Relaxed point defects in Li3TeSe3Cl (R3m)

Each is one defect in a periodic cell, named by the atoms that it adds and removes. Nearby atoms may have rearranged, and its site needn't be the most stable one. Unless it was free, the lattice is the bulk crystal's, which may come from another functional.

One Li vacancy (Cl12Li35Se36Te12, charge -1), relaxed in r2SCAN+rVV10:
95
Lattice="11.7476 -2.2608 7.6123 -3.9159 -11.3041 -7.6123 7.8317 9.0433 -7.6123" pbc="T T T"
Se 5.89 -3.399 -12.654
Li 3.915 -4.499 -11.443
Li 5.844 -1.135 -11.449
Se 1.93 -7.909 -8.864
Se 3.897 -4.51 -8.853
Se 11.74 -4.499 -8.873
Se 5.866 -1.15 -8.859
Se 9.801 -1.147 -8.876
Se 7.832 2.275 -8.862
Te 11.812 -2.211 -7.784
Te -0.025 -9.026 -7.735
Li 9.817 -5.653 -7.666
Cl 7.814 -4.534 -7.739
Te 3.917 -2.261 -7.729
Li 9.83 1.131 -7.69
Te 7.847 4.519 -7.74
Li 1.951 -5.659 -7.619
Li 5.835 -5.68 -7.637
Li 7.86 -2.242 -7.638
Li 5.898 1.117 -7.635
Cl 11.769 2.239 -7.599
Se 13.79 1.078 -5.232
Se 3.918 -9.019 -5.053
Se 5.862 -5.664 -5.05
Se 9.8 -5.668 -5.074
Se 13.689 -5.661 -5.059
Se 7.816 -2.253 -5.055
Se 9.765 1.11 -5.089
Se 11.743 4.553 -5.077
Se 1.983 -5.677 -5.025
Se 15.672 -2.249 -5.035
Se 5.885 1.107 -5.048
Cl 7.825 -9.043 -4.031
Cl 3.9 -2.256 -3.966
Cl 0.002 -9.055 -3.949
Te 3.936 -6.792 -3.889
Te 11.737 -6.777 -3.931
Cl 11.745 -2.25 -3.949
Te 7.845 -0.008 -3.924
Te 15.62 0.029 -3.933
Li 11.825 0.052 -3.927
Li 13.691 3.293 -3.932
Li 9.815 3.369 -3.859
Cl 7.823 4.516 -3.934
Te 11.761 6.78 -3.923
Li 1.988 -10.191 -3.823
Li 5.851 -10.2 -3.826
Li -0.013 -6.769 -3.828
Li 7.838 -6.758 -3.799
Li 1.924 -3.406 -3.833
Li 5.884 -3.405 -3.82
Li 9.768 -3.406 -3.837
Li 13.727 -3.388 -3.844
Li 3.907 0.028 -3.831
Li 5.84 3.37 -3.841
Se 9.78 -10.175 -1.25
Se 5.853 -10.098 -1.285
Se 7.731 -6.793 -1.26
Se 1.955 -3.395 -1.253
Se 5.876 -3.396 -1.262
Se 9.766 -3.397 -1.27
Se 11.734 0.024 -1.299
Se 9.799 3.377 -1.263
Se 13.687 3.386 -1.301
Se 13.713 -3.417 -1.245
Se 3.903 0.028 -1.246
Se 17.645 3.382 -1.244
Te 7.814 -4.586 -0.166
Te 11.758 2.258 -0.15
Cl 11.711 -6.795 -0.136
Li 3.93 -4.569 -0.061
Li 9.797 -1.154 -0.061
Cl 7.82 0.01 -0.129
Cl 15.656 -0.004 -0.115
Li 7.759 -11.23 -0.006
Li 9.671 -7.893 -0.011
Li 11.71 -4.505 -0.036
Li 5.846 -1.161 -0.038
Li 1.965 -1.137 -0.018
Li 13.663 -1.141 -0.05
Li 7.823 2.296 -0.024
Li 15.654 2.289 -0.042
Li 17.588 5.661 -0.046
Se 5.866 -1.135 2.548
Se 9.799 -1.146 2.53
Se 13.687 -1.131 2.544
Se 9.793 -7.932 2.571
Se 11.739 -4.498 2.557
Se 15.652 2.281 2.551
Cl 7.818 -4.538 3.664
Te 11.738 -2.249 3.676
Li 9.798 -5.68 3.772
Li 7.832 -2.25 3.785
Li 13.71 1.126 3.779
Cl 11.741 -2.238 7.475
